Relaxed structures: Cu(111) on Sr-ended SrSnO3(010) (orthorhombic perovskite structure)

The metal film is strained to fit the substrate, and the learned potential PET-MAD placed it. DFT then relaxed the substrate's upper half and the film's two nearest planes, with the rest of the film rigid.

The substrate's slab alone (96 O, 32 Sn and 32 Sr atoms), relaxed in r2SCAN+rVV10:
160
Lattice="11.4064 0 0 0 11.4264 0 0 0 34.0719" pbc="T T F"
O 1.652 1.223 5.5
O 7.355 1.223 5.5
O 1.2 4.08 5.502
O 6.904 4.08 5.502
O 1.652 6.936 5.5
O 7.355 6.936 5.5
O 1.2 9.793 5.502
O 6.904 9.793 5.502
Sn 0.051 0.02 5.772
Sn 5.754 0.02 5.772
Sn 2.801 2.876 5.772
Sn 8.504 2.876 5.772
Sn 0.051 5.733 5.772
Sn 5.754 5.733 5.772
Sn 2.801 8.59 5.772
Sn 8.504 8.59 5.772
O 4.404 1.556 5.961
O 10.107 1.556 5.961
O 4.151 4.413 5.962
O 9.854 4.413 5.962
O 4.404 7.27 5.961
O 10.107 7.27 5.961
O 4.151 10.126 5.962
O 9.854 10.126 5.962
Sr 2.893 0.133 7.699
Sr 8.596 0.133 7.699
Sr 5.661 2.99 7.7
Sr 11.364 2.99 7.7
Sr 2.893 5.846 7.699
Sr 8.596 5.846 7.699
Sr 5.661 8.704 7.7
Sr 11.364 8.704 7.7
O 2.49 2.801 7.757
O 8.193 2.801 7.757
O 0.36 5.659 7.757
O 6.064 5.659 7.757
O 2.49 8.514 7.757
O 8.193 8.514 7.757
O 0.36 11.372 7.757
O 6.064 11.372 7.757
O 4.463 1.611 9.466
O 10.166 1.611 9.466
O 4.09 4.468 9.465
O 9.793 4.468 9.465
O 4.463 7.324 9.466
O 10.166 7.324 9.466
O 4.09 10.181 9.465
O 9.793 10.181 9.465
Sn 2.855 2.853 9.778
Sn 8.559 2.853 9.778
Sn 5.698 5.71 9.778
Sn 11.401 5.71 9.778
Sn 2.855 8.566 9.778
Sn 8.559 8.566 9.778
Sn 5.698 11.423 9.778
Sn 11.401 11.423 9.778
O 1.616 1.237 10.038
O 7.319 1.237 10.038
O 1.234 4.093 10.038
O 6.937 4.093 10.038
O 1.616 6.95 10.038
O 7.319 6.95 10.038
O 1.234 9.806 10.038
O 6.937 9.806 10.038
O 5.319 0.074 11.784
O 11.022 0.074 11.784
Sr 0.031 2.703 11.784
Sr 5.734 2.703 11.784
O 3.236 2.931 11.784
O 8.939 2.931 11.784
Sr 2.821 5.56 11.784
Sr 8.524 5.56 11.784
O 5.319 5.788 11.784
O 11.022 5.788 11.784
Sr 0.031 8.416 11.784
Sr 5.734 8.416 11.784
O 3.236 8.644 11.784
O 8.939 8.644 11.784
Sr 2.821 11.273 11.784
Sr 8.524 11.273 11.784
O 1.613 1.242 13.518
O 7.316 1.242 13.518
O 1.238 4.099 13.518
O 6.941 4.099 13.518
O 1.613 6.956 13.518
O 7.316 6.956 13.518
O 1.238 9.812 13.518
O 6.941 9.812 13.518
Sn 5.701 0.001 13.804
Sn 11.405 0.001 13.804
Sn 2.853 2.857 13.804
Sn 8.556 2.857 13.804
Sn 5.701 5.714 13.804
Sn 11.405 5.714 13.804
Sn 2.853 8.57 13.804
Sn 8.556 8.57 13.804
O 4.468 1.617 14.075
O 10.171 1.617 14.075
O 4.087 4.473 14.075
O 9.79 4.473 14.075
O 4.468 7.33 14.075
O 10.171 7.33 14.075
O 4.087 10.186 14.075
O 9.79 10.186 14.075
Sr 2.875 0.158 15.803
Sr 8.578 0.158 15.803
O 2.489 2.777 15.823
O 8.193 2.777 15.823
Sr 5.679 3.015 15.803
Sr 11.383 3.015 15.803
O 0.362 5.634 15.823
O 6.065 5.634 15.823
Sr 2.875 5.871 15.803
Sr 8.578 5.871 15.803
O 2.489 8.491 15.823
O 8.193 8.491 15.823
Sr 5.679 8.728 15.803
Sr 11.383 8.728 15.803
O 0.362 11.347 15.823
O 6.065 11.347 15.823
O 4.521 1.662 17.58
O 10.224 1.662 17.58
O 4.033 4.518 17.58
O 9.736 4.518 17.58
O 4.521 7.375 17.58
O 10.224 7.375 17.58
O 4.033 10.232 17.58
O 9.736 10.232 17.58
Sn 2.842 2.842 17.861
Sn 8.545 2.842 17.861
Sn 0.009 5.699 17.861
Sn 5.712 5.699 17.861
Sn 2.842 8.555 17.861
Sn 8.545 8.555 17.861
Sn 0.009 11.412 17.861
Sn 5.712 11.412 17.861
O 1.685 1.16 18.068
O 7.389 1.16 18.068
O 1.165 4.017 18.068
O 6.869 4.017 18.068
O 1.685 6.873 18.068
O 7.389 6.873 18.068
O 1.165 9.73 18.068
O 6.869 9.73 18.068
Sr 5.613 2.662 19.707
Sr 11.317 2.662 19.707
Sr 2.941 5.519 19.707
Sr 8.644 5.519 19.707
Sr 5.613 8.375 19.707
Sr 11.317 8.375 19.707
Sr 2.941 11.232 19.707
Sr 8.644 11.232 19.707
O 5.408 0.094 19.871
O 11.112 0.094 19.871
O 3.146 2.951 19.871
O 8.849 2.951 19.871
O 5.408 5.807 19.871
O 11.112 5.807 19.871
O 3.146 8.664 19.871
O 8.849 8.664 19.871

The strained film alone (92 Cu atoms), relaxed in r2SCAN+rVV10:
92
Lattice="11.4064 0 0 0 11.4264 0 0 0 34.0719" pbc="T T F"
Cu 5.943 0.265 22.188
Cu 10.406 0.762 22.188
Cu 3.463 1.258 22.188
Cu 7.926 1.755 22.188
Cu 0.983 2.252 22.188
Cu 5.447 2.749 22.188
Cu 9.91 3.246 22.188
Cu 2.967 3.742 22.188
Cu 7.431 4.239 22.188
Cu 0.488 4.736 22.188
Cu 4.951 5.233 22.188
Cu 9.414 5.73 22.188
Cu 2.471 6.226 22.188
Cu 6.935 6.723 22.188
Cu 11.398 7.22 22.188
Cu 4.455 7.717 22.188
Cu 8.918 8.214 22.188
Cu 1.975 8.71 22.188
Cu 6.439 9.207 22.188
Cu 10.902 9.704 22.188
Cu 3.959 10.201 22.188
Cu 8.422 10.698 22.188
Cu 1.479 11.194 22.188
Cu 7.408 0.31 24.2
Cu 0.465 0.806 24.2
Cu 4.928 1.303 24.2
Cu 9.392 1.8 24.2
Cu 2.449 2.297 24.2
Cu 6.912 2.794 24.2
Cu 11.375 3.29 24.2
Cu 4.432 3.787 24.2
Cu 8.896 4.284 24.2
Cu 1.953 4.781 24.2
Cu 6.416 5.278 24.2
Cu 10.879 5.774 24.2
Cu 3.936 6.271 24.2
Cu 8.4 6.768 24.2
Cu 1.457 7.265 24.2
Cu 5.92 7.762 24.2
Cu 10.383 8.258 24.2
Cu 3.44 8.755 24.2
Cu 7.904 9.252 24.2
Cu 0.961 9.749 24.2
Cu 5.424 10.246 24.2
Cu 9.887 10.742 24.2
Cu 2.944 11.239 24.2
Cu 8.874 0.359 26.226
Cu 1.931 0.855 26.226
Cu 6.394 1.352 26.226
Cu 10.858 1.849 26.226
Cu 3.915 2.346 26.226
Cu 8.378 2.843 26.226
Cu 1.435 3.339 26.226
Cu 5.898 3.836 26.226
Cu 10.362 4.333 26.226
Cu 3.419 4.83 26.226
Cu 7.882 5.327 26.226
Cu 0.939 5.823 26.226
Cu 5.402 6.32 26.226
Cu 9.866 6.817 26.226
Cu 2.923 7.314 26.226
Cu 7.386 7.811 26.226
Cu 0.443 8.307 26.226
Cu 4.906 8.804 26.226
Cu 9.37 9.301 26.226
Cu 2.427 9.798 26.226
Cu 6.89 10.295 26.226
Cu 11.353 10.791 26.226
Cu 4.41 11.288 26.226
Cu 5.898 0.027 28.282
Cu 10.362 0.524 28.282
Cu 3.419 1.021 28.282
Cu 7.882 1.518 28.282
Cu 0.939 2.015 28.282
Cu 5.402 2.511 28.282
Cu 9.866 3.008 28.282
Cu 2.923 3.505 28.282
Cu 7.386 4.002 28.282
Cu 0.443 4.499 28.282
Cu 4.906 4.995 28.282
Cu 9.37 5.492 28.282
Cu 2.427 5.989 28.282
Cu 6.89 6.486 28.282
Cu 11.353 6.983 28.282
Cu 4.41 7.479 28.282
Cu 8.874 7.976 28.282
Cu 1.931 8.473 28.282
Cu 6.394 8.97 28.282
Cu 10.858 9.467 28.282
Cu 3.915 9.963 28.282
Cu 8.378 10.46 28.282
Cu 1.435 10.957 28.282
